Relaxed surfaces of TaMoB (P4/mbm)

Miller indices refer to the conventional cell with roughly a = 5.7 Å, c = 4.8 Å. A slab's termination, or an adsorbate's site, needn't be the most stable one. Unless it was free, the lattice is the bulk crystal's, which may come from another functional.

A (001) slab (8 B, 8 Mo and 8 Ta atoms), relaxed in r2SCAN with the first 12 atoms held:
24
Lattice="5.6528 0 0 0 5.6528 0 0 0 23.1658" pbc="T T F"
B 0 0 6.482
B 2.826 2.826 6.482
Mo 3.757 0.931 7.188
Mo 0.931 1.895 7.188
Mo 4.722 3.757 7.188
Mo 1.895 4.722 7.188
B 0 0 8.229
B 2.826 2.826 8.229
Ta 1.832 0.994 9.632
Ta 4.659 1.832 9.632
Ta 0.994 3.821 9.632
Ta 3.821 4.659 9.632
B 0 0 11.041
B 2.826 2.826 11.041
Mo 3.775 0.949 12.045
Mo 0.949 1.878 12.045
Mo 4.704 3.775 12.045
Mo 1.878 4.704 12.045
B 0 0 13.115
B 2.826 2.826 13.115
Ta 1.831 0.995 14.402
Ta 4.658 1.831 14.402
Ta 0.995 3.822 14.402
Ta 3.822 4.658 14.402

A (001) slab (8 B, 8 Mo and 8 Ta atoms), relaxed in r2SCAN with the first 12 atoms held:
24
Lattice="5.6528 0 0 0 5.6528 0 0 0 23.1658" pbc="T T F"
Ta 1.83 0.996 6.261
Ta 4.657 1.83 6.261
Ta 0.996 3.823 6.261
Ta 3.823 4.657 6.261
B 0 0 7.554
B 2.826 2.826 7.554
Mo 3.764 0.937 8.617
Mo 0.937 1.889 8.617
Mo 4.716 3.764 8.617
Mo 1.889 4.716 8.617
B 0 0 9.632
B 2.826 2.826 9.632
Ta 1.837 0.99 11.033
Ta 4.663 1.837 11.033
Ta 0.99 3.816 11.033
Ta 3.816 4.663 11.033
B 0 0 12.309
B 2.826 2.826 12.309
Mo 3.762 0.936 13.434
Mo 0.936 1.89 13.434
Mo 4.717 3.762 13.434
Mo 1.89 4.717 13.434
B 0 0 14.106
B 2.826 2.826 14.106

A (001) slab with H added as an adsorbate (16 B, 1 H, 16 Mo and 16 Ta atoms), relaxed in r2SCAN with the first 24 atoms held:
49
Lattice="5.6528 5.6528 0 -5.6528 5.6528 0 0 0 23.1658" pbc="T T F"
B 0 0 6.482
B -2.826 2.826 6.482
B 2.826 2.826 6.482
B 0 5.653 6.482
Mo 0.931 1.895 7.188
Mo -0.931 3.757 7.188
Mo -3.757 4.722 7.188
Mo 1.895 4.722 7.188
Mo -1.895 6.584 7.188
Mo 3.757 6.584 7.188
Mo 0.931 7.548 7.188
Mo -0.931 9.41 7.188
B 0 0 8.229
B -2.826 2.826 8.229
B 2.826 2.826 8.229
B 0 5.653 8.229
Ta -0.994 1.832 9.632
Ta 0.994 3.821 9.632
Ta -1.832 4.659 9.632
Ta 3.821 4.659 9.632
Ta -3.821 6.647 9.632
Ta 1.832 6.647 9.632
Ta -0.994 7.485 9.632
Ta 0.994 9.473 9.632
B 0.001 0.002 11.039
B -2.824 2.828 11.039
B 0 5.655 11.038
B -2.824 8.479 11.038
Mo 0.952 1.877 12.049
Mo -0.949 3.779 12.049
Mo -3.777 4.702 12.048
Mo 1.879 4.705 12.046
Mo -1.879 6.6 12.044
Mo 3.779 6.605 12.049
Mo 0.952 7.533 12.044
Mo -0.946 9.431 12.044
B 0.003 5.662 13.121
B -2.817 8.482 13.121
B 2.821 8.479 13.121
B 0 11.3 13.121
Ta -0.993 1.834 14.393
Ta 1.004 3.83 14.403
Ta -1.824 4.649 14.401
Ta 3.825 4.632 14.41
Ta -3.83 6.655 14.401
Ta 1.805 6.651 14.41
Ta -1.003 7.476 14.405
Ta 0.988 9.467 14.397
H 3.504 6.33 15.547

A (001) slab with H added as an adsorbate (16 B, 1 H, 16 Mo and 16 Ta atoms), relaxed in r2SCAN with the first 24 atoms held:
49
Lattice="5.6528 5.6528 0 -5.6528 5.6528 0 0 0 23.1658" pbc="T T F"
B 0 0 6.482
B -2.826 2.826 6.482
B 2.826 2.826 6.482
B 0 5.653 6.482
Mo 0.931 1.895 7.188
Mo -0.931 3.757 7.188
Mo -3.757 4.722 7.188
Mo 1.895 4.722 7.188
Mo -1.895 6.584 7.188
Mo 3.757 6.584 7.188
Mo 0.931 7.548 7.188
Mo -0.931 9.41 7.188
B 0 0 8.229
B -2.826 2.826 8.229
B 2.826 2.826 8.229
B 0 5.653 8.229
Ta -0.994 1.832 9.632
Ta 0.994 3.821 9.632
Ta -1.832 4.659 9.632
Ta 3.821 4.659 9.632
Ta -3.821 6.647 9.632
Ta 1.832 6.647 9.632
Ta -0.994 7.485 9.632
Ta 0.994 9.473 9.632
B -2.826 2.826 11.021
B 2.826 2.826 11.021
B 0 5.653 11.05
B 0 0 11.054
Mo 0.963 1.887 12.043
Mo -3.766 4.69 12.043
Mo 3.766 6.615 12.043
Mo -0.963 9.419 12.043
Mo -0.956 3.771 12.054
Mo 1.882 4.696 12.054
Mo -1.882 6.609 12.054
Mo 0.956 7.535 12.054
B 0 0 13.011
B 0 5.653 13.102
B -2.826 2.826 13.165
B 2.826 2.826 13.165
Ta -0.96 1.771 14.415
Ta 0.994 3.851 14.403
Ta -1.802 4.659 14.403
Ta 3.882 4.693 14.415
Ta -3.882 6.613 14.415
Ta 1.802 6.647 14.403
Ta -0.994 7.455 14.403
Ta 0.96 9.535 14.415
H 0 0 15.5

A (001) slab with N added as an adsorbate (16 B, 16 Mo, 1 N and 16 Ta atoms), relaxed in r2SCAN with the first 24 atoms held:
49
Lattice="5.6528 5.6528 0 -5.6528 5.6528 0 0 0 23.1658" pbc="T T F"
B 0 0 6.482
B -2.826 2.826 6.482
B 2.826 2.826 6.482
B 0 5.653 6.482
Mo 0.931 1.895 7.188
Mo -0.931 3.757 7.188
Mo -3.757 4.722 7.188
Mo 1.895 4.722 7.188
Mo -1.895 6.584 7.188
Mo 3.757 6.584 7.188
Mo 0.931 7.548 7.188
Mo -0.931 9.41 7.188
B 0 0 8.229
B -2.826 2.826 8.229
B 2.826 2.826 8.229
B 0 5.653 8.229
Ta -0.994 1.832 9.632
Ta 0.994 3.821 9.632
Ta -1.832 4.659 9.632
Ta 3.821 4.659 9.632
Ta -3.821 6.647 9.632
Ta 1.832 6.647 9.632
Ta -0.994 7.485 9.632
Ta 0.994 9.473 9.632
B 0 0 11.002
B -2.826 2.826 11.044
B 2.826 2.826 11.044
B 0 5.653 11.028
Mo -0.951 3.776 12.046
Mo 1.877 4.702 12.046
Mo -1.877 6.604 12.046
Mo 0.951 7.53 12.046
Mo 0.949 1.869 12.054
Mo -3.783 4.704 12.054
Mo 3.783 6.602 12.054
Mo -0.949 9.436 12.054
B 0 0 13.055
B -2.826 2.826 13.121
B 2.826 2.826 13.121
B 0 5.653 13.095
Ta -1.009 1.804 14.446
Ta 0.977 3.837 14.389
Ta 3.848 4.644 14.446
Ta -1.816 4.676 14.389
Ta 1.816 6.629 14.389
Ta -3.848 6.661 14.446
Ta -0.977 7.469 14.389
Ta 1.009 9.501 14.446
N 0 0 14.971
